Relaxed structures from a DFT study of SiH3(NiPr2) adsorbed on Si(111), with one CH3 on each top Si atom

They can include metastable forms and reference structures, such as a clean host or a free molecule. Learned potentials proposed many of the starting structures, and made any amorphous part.

A slab (C15H53NSi55), relaxed in r2SCAN+rVV10 with the first 27 atoms held:
124
Lattice="11.531 0 0 -5.7655 9.9862 0 0 0 32" pbc="T T F"
H 1.919 1.111 5
H 5.762 1.111 5
H 9.606 1.111 5
H -0.003 4.44 5
H 3.841 4.44 5
H 7.684 4.44 5
H -1.925 7.769 5
H 1.919 7.769 5
H 5.762 7.769 5
Si 1.922 1.11 6.495
Si 5.766 1.11 6.495
Si 9.609 1.11 6.495
Si 0 4.438 6.495
Si 3.844 4.438 6.495
Si 7.687 4.438 6.495
Si -1.922 7.767 6.495
Si 1.922 7.767 6.495
Si 5.766 7.767 6.495
Si 0 0 7.28
Si 3.844 0 7.28
Si 7.687 0 7.28
Si -1.922 3.329 7.28
Si 1.922 3.329 7.28
Si 5.766 3.329 7.28
Si -3.844 6.657 7.28
Si 0 6.657 7.28
Si 3.844 6.657 7.28
Si 0 0.001 9.629
Si 3.843 0.001 9.628
Si 7.686 0 9.629
Si -1.922 3.329 9.629
Si 1.921 3.329 9.629
Si 5.765 3.329 9.629
Si -3.844 6.657 9.629
Si -0.001 6.658 9.629
Si 3.843 6.658 9.629
Si 0 2.22 10.415
Si 3.844 2.22 10.415
Si 7.687 2.219 10.413
Si -1.921 5.548 10.415
Si 1.922 5.548 10.414
Si 5.766 5.548 10.415
Si -3.844 8.876 10.414
Si -0.001 8.877 10.413
Si 3.844 8.877 10.413
Si 0 2.22 12.765
Si 3.843 2.219 12.765
Si 7.687 2.218 12.763
Si -1.92 5.548 12.766
Si 1.921 5.549 12.763
Si 5.765 5.547 12.765
Si -3.844 8.875 12.763
Si -0.003 8.877 12.763
Si 3.842 8.878 12.762
Si 1.921 1.107 13.553
Si 5.766 1.109 13.554
Si 9.61 1.11 13.555
Si 0.002 4.439 13.558
Si 3.843 4.438 13.554
Si 7.689 4.436 13.552
Si -1.922 7.766 13.557
Si 1.92 7.769 13.55
Si 5.764 7.767 13.552
C 1.923 1.114 15.458
C 5.765 1.107 15.46
C 9.611 1.111 15.462
C 0.011 4.444 15.465
C 3.845 4.448 15.459
C 7.688 4.428 15.458
C -1.919 7.766 15.464
C 1.926 7.767 15.455
C 5.77 7.77 15.458
H 4.753 0.986 15.848
H 2.328 2.053 15.84
H 8.315 3.623 15.846
H 6.678 4.283 15.844
H 0.421 5.381 15.848
H 4.231 5.394 15.843
H 2.527 6.941 15.837
H 6.396 6.962 15.843
H 2.344 8.696 15.849
H 6.161 8.711 15.848
H 2.533 0.301 15.855
H 6.375 0.29 15.851
H 10.211 0.287 15.853
H 0.911 1.002 15.852
H 8.597 1.004 15.853
H 6.163 2.044 15.854
H 10.026 2.043 15.851
H 0.62 3.628 15.857
H 4.469 3.646 15.859
H -0.999 4.331 15.862
H 2.837 4.315 15.858
H 8.067 5.371 15.856
H -1.31 6.948 15.852
H -2.931 7.648 15.856
H 4.762 7.633 15.854
H 0.916 7.657 15.854
H -1.515 8.702 15.855
H 5.759 5.598 17.697
H 3.99 2.105 17.963
H 3.544 6.701 18.08
H 1.86 3.27 18.169
H 2.006 5.84 18.19
H 7.201 5.359 18.694
C 6.116 5.48 18.72
H 5.769 3.385 18.806
C 2.758 6.385 18.767
Si 3.122 2.902 18.865
H 2.285 7.278 19.184
N 3.998 4.311 19.3
H 5.901 6.403 19.265
C 5.464 4.268 19.381
C 3.33 5.494 19.867
H 2.724 2.009 19.996
H 1.443 4.556 20.404
H 4.091 6.067 20.405
H 7.053 4 20.839
C 5.964 4.082 20.814
C 2.255 5.113 20.881
H 5.54 3.179 21.257
H 1.814 6.007 21.328
H 5.683 4.932 21.442
H 2.67 4.493 21.677

A slab (C15H53NSi55), relaxed in r2SCAN+rVV10 with the first 27 atoms held:
124
Lattice="11.531 0 0 -5.7655 9.9862 0 0 0 32" pbc="T T F"
H 1.919 1.111 5
H 5.762 1.111 5
H 9.606 1.111 5
H -0.003 4.44 5
H 3.841 4.44 5
H 7.684 4.44 5
H -1.925 7.769 5
H 1.919 7.769 5
H 5.762 7.769 5
Si 1.922 1.11 6.495
Si 5.766 1.11 6.495
Si 9.609 1.11 6.495
Si 0 4.438 6.495
Si 3.844 4.438 6.495
Si 7.687 4.438 6.495
Si -1.922 7.767 6.495
Si 1.922 7.767 6.495
Si 5.766 7.767 6.495
Si 0 0 7.28
Si 3.844 0 7.28
Si 7.687 0 7.28
Si -1.922 3.329 7.28
Si 1.922 3.329 7.28
Si 5.766 3.329 7.28
Si -3.844 6.657 7.28
Si 0 6.657 7.28
Si 3.844 6.657 7.28
Si -0.001 0.001 9.629
Si 3.843 0.001 9.629
Si 7.686 0.001 9.629
Si -1.923 3.33 9.629
Si 1.92 3.33 9.629
Si 5.763 3.329 9.628
Si -0.001 6.658 9.629
Si 3.843 6.658 9.628
Si 7.686 6.658 9.629
Si -0.001 2.22 10.414
Si 3.842 2.22 10.415
Si 7.686 2.22 10.413
Si -1.923 5.549 10.413
Si 1.922 5.549 10.415
Si 5.765 5.547 10.414
Si -3.844 8.877 10.414
Si 0 8.877 10.415
Si 3.843 8.877 10.413
Si -0.002 2.221 12.763
Si 3.841 2.22 12.765
Si 7.685 2.219 12.762
Si -1.925 5.55 12.763
Si 5.764 5.546 12.764
Si 1.922 5.55 12.765
Si -3.845 8.877 12.763
Si 0 8.876 12.765
Si 3.843 8.876 12.762
Si 9.608 1.11 13.55
Si -0.002 4.442 13.55
Si 1.919 1.109 13.555
Si 5.763 1.109 13.552
Si 3.843 4.438 13.557
Si 7.687 4.437 13.555
Si -1.923 7.768 13.556
Si 1.923 7.769 13.558
Si 5.765 7.765 13.551
C 1.907 1.104 15.462
C 5.759 1.112 15.457
C 9.598 1.111 15.454
C 0.009 4.445 15.455
C 3.848 4.438 15.464
C 7.695 4.439 15.461
C -1.922 7.771 15.462
C 1.929 7.774 15.465
C 5.767 7.764 15.456
H 0.889 0.976 15.837
H 4.745 0.999 15.846
H 8.584 0.976 15.835
H 6.166 2.046 15.847
H 9.979 2.054 15.849
H 0.643 3.645 15.838
H 8.305 3.622 15.849
H 0.393 5.391 15.843
H 8.101 5.376 15.849
H 6.374 6.946 15.848
H 4.754 7.649 15.847
H 6.17 8.699 15.846
H 2.516 0.289 15.857
H 6.364 0.294 15.852
H 10.215 0.305 15.857
H 2.297 2.042 15.862
H 4.456 3.62 15.853
H -0.996 4.298 15.857
H 2.836 4.322 15.858
H 6.686 4.319 15.86
H 4.255 5.373 15.853
H -1.318 6.95 15.854
H 2.533 6.953 15.856
H -2.935 7.659 15.853
H 0.918 7.667 15.861
H -1.512 8.705 15.851
H 2.341 8.708 15.852
H -0.022 2.291 17.731
H 7.592 2.366 17.988
H 4.197 8.837 18.146
H 5.679 9.794 18.064
H 1.85 9.921 18.139
C 5.027 9.234 18.736
C 0.037 2.639 18.762
H 0.439 3.655 18.76
Si 7.885 1.206 18.865
H 9.555 3.315 18.857
H 5.591 8.389 19.139
N 9.539 1.305 19.307
H 0.749 2.006 19.297
C -1.342 2.618 19.418
C 10.266 0.148 19.852
H 6.905 1.25 19.994
H 2.784 8.895 20.348
H 11.125 0.539 20.406
C 3.653 9.34 20.843
C -1.276 3.115 20.863
H -0.838 4.114 20.912
H 9.257 3.154 21.303
H 4.232 8.522 21.276
H -0.66 2.455 21.478
H 3.293 9.979 21.65
